Relaxed surfaces of ZnSb (Pbca)

Miller indices refer to the conventional cell with roughly a = 6.2 Å, b = 7.7 Å, c = 8.1 Å. A slab's termination, or an adsorbate's site, needn't be the most stable one. Unless it was free, the lattice is the bulk crystal's, which may come from another functional.

A (001) slab (16 Sb and 16 Zn atoms), relaxed in r2SCAN:
32
Lattice="6.2205 0 0 0 7.7296 0 0 0 28.5517" pbc="T T F"
Sb 3.947 0.516 7.153
Sb 5.383 4.381 7.153
Zn 3.303 2.847 8.025
Zn 6.027 6.712 8.025
Sb 0.878 3.21 9.069
Sb 2.232 7.075 9.069
Zn 5.549 1.113 9.323
Zn 3.781 4.978 9.323
Zn 2.794 0.837 11.169
Zn 0.316 4.702 11.169
Sb 4.031 3.215 11.374
Sb 5.3 7.08 11.374
Sb 0.875 0.646 13.121
Sb 2.235 4.51 13.121
Zn 6 3.069 13.261
Zn 3.331 6.934 13.261
Zn 2.89 3.069 15.291
Zn 0.221 6.934 15.291
Sb 3.985 0.646 15.43
Sb 5.346 4.51 15.43
Sb 0.921 3.215 17.178
Sb 2.189 7.08 17.178
Zn 5.905 0.837 17.383
Zn 3.426 4.702 17.383
Zn 2.439 1.113 19.229
Zn 0.671 4.978 19.229
Sb 3.988 3.21 19.482
Sb 5.342 7.075 19.482
Zn 0.193 2.847 20.527
Zn 2.917 6.712 20.527
Sb 0.837 0.516 21.399
Sb 2.273 4.381 21.399

A (010) slab (16 Sb and 16 Zn atoms), relaxed in r2SCAN:
32
Lattice="6.2205 0 0 0 8.1372 0 0 0 27.4814" pbc="T T F"
Sb 5.281 0.811 6.978
Sb 2.171 3.258 6.978
Zn 0.417 5.005 7.933
Zn 3.527 7.201 7.933
Sb 3.979 4.749 8.593
Sb 0.868 7.456 8.593
Zn 3.037 1.431 8.695
Zn 6.147 2.638 8.695
Zn 2.821 5.035 10.981
Zn 5.931 7.171 10.981
Sb 3.928 0.922 11.178
Sb 0.818 3.146 11.178
Sb 5.272 4.964 12.387
Sb 2.162 7.242 12.387
Zn 0.148 1.027 12.675
Zn 3.258 3.041 12.675
Zn 0.148 5.096 14.806
Zn 3.258 7.11 14.806
Sb 5.272 0.895 15.095
Sb 2.162 3.173 15.095
Sb 3.928 4.991 16.304
Sb 0.818 7.215 16.304
Zn 2.821 0.966 16.501
Zn 5.931 3.102 16.501
Zn 3.037 5.499 18.787
Zn 6.147 6.707 18.787
Sb 3.979 0.681 18.889
Sb 0.868 3.388 18.889
Zn 0.417 0.937 19.548
Zn 3.527 3.132 19.548
Sb 5.281 4.88 20.503
Sb 2.171 7.326 20.503

A (111) slab (24 Sb and 24 Zn atoms), relaxed in r2SCAN:
48
Lattice="9.9217 0 0 3.9 9.471 0 0 0 26.6546" pbc="T T F"
Sb 6.028 4.421 7.508
Zn 4.027 5.972 8.129
Sb 4.074 8.682 8.228
Sb 3.999 1.035 8.471
Zn 8.046 5.683 8.466
Zn 6.389 2.044 8.649
Zn 1.437 1.461 8.696
Sb 9.9 3.717 8.886
Sb 11.915 5.497 9.603
Sb 7.97 8.004 9.735
Sb 8.048 0.363 9.843
Zn 10.511 7.602 10.239
Zn 5.225 7.447 10.335
Sb 5.889 4.713 10.454
Zn 4.72 2.166 10.896
Zn 9.559 2.109 11.202
Zn 8.496 4.498 11.201
Zn 3.202 4.324 11.606
Sb 2.192 1.783 11.931
Zn 6.804 8.683 12.136
Zn 11.434 8.593 12.459
Sb 10.054 6.172 12.59
Sb 4.093 8.069 12.803
Sb 5.985 1.175 13.126
Sb 8.18 2.889 13.528
Sb 4.051 5.466 13.851
Sb 8.011 7.363 14.065
Zn 6.632 4.942 14.196
Zn 11.262 4.852 14.519
Sb 2.052 2.281 14.723
Zn 4.941 9.211 15.049
Zn 4.606 1.955 15.452
Zn 9.569 9.037 15.453
Zn 9.446 1.898 15.759
Sb 12.176 8.822 16.201
Zn 2.918 6.088 16.32
Zn 7.555 5.933 16.415
Sb 6.117 3.701 16.812
Sb 10.095 5.531 16.919
Sb 6.151 8.038 17.052
Sb 4.266 0.347 17.769
Zn 7.776 2.02 18.005
Zn 2.807 2.603 17.958
Sb 10.167 3.029 18.183
Zn 10.019 7.852 18.188
Sb 4.07 4.853 18.427
Zn 4.116 7.563 18.526
Sb 12.037 9.114 19.147

A (100) slab (16 Sb and 16 Zn atoms), relaxed in r2SCAN:
32
Lattice="7.7296 0 0 0 8.1372 0 0 0 25.3731" pbc="T T F"
Sb 4.518 3.131 6.817
Sb 7.076 7.2 6.817
Zn 2.997 1.532 8.156
Zn 0.868 5.601 8.156
Zn 6.526 2.852 8.478
Zn 5.068 6.921 8.478
Sb 0.541 0.794 8.741
Sb 3.324 4.862 8.741
Sb 4.524 0.77 10.284
Sb 7.071 4.839 10.284
Zn 3.072 3.038 10.843
Zn 0.793 7.107 10.843
Zn 6.943 1.031 11.341
Zn 4.652 5.1 11.341
Sb 0.685 3.127 12.054
Sb 3.18 7.195 12.054
Sb 4.55 3.127 13.319
Sb 7.044 7.195 13.319
Zn 3.078 1.031 14.032
Zn 0.787 5.1 14.032
Zn 6.937 3.038 14.53
Zn 4.657 7.107 14.53
Sb 0.659 0.77 15.089
Sb 3.206 4.839 15.089
Sb 4.405 0.794 16.632
Sb 7.189 4.862 16.632
Zn 2.661 2.852 16.895
Zn 1.203 6.921 16.895
Zn 6.862 1.532 17.217
Zn 4.732 5.601 17.217
Sb 0.653 3.131 18.557
Sb 3.211 7.2 18.557
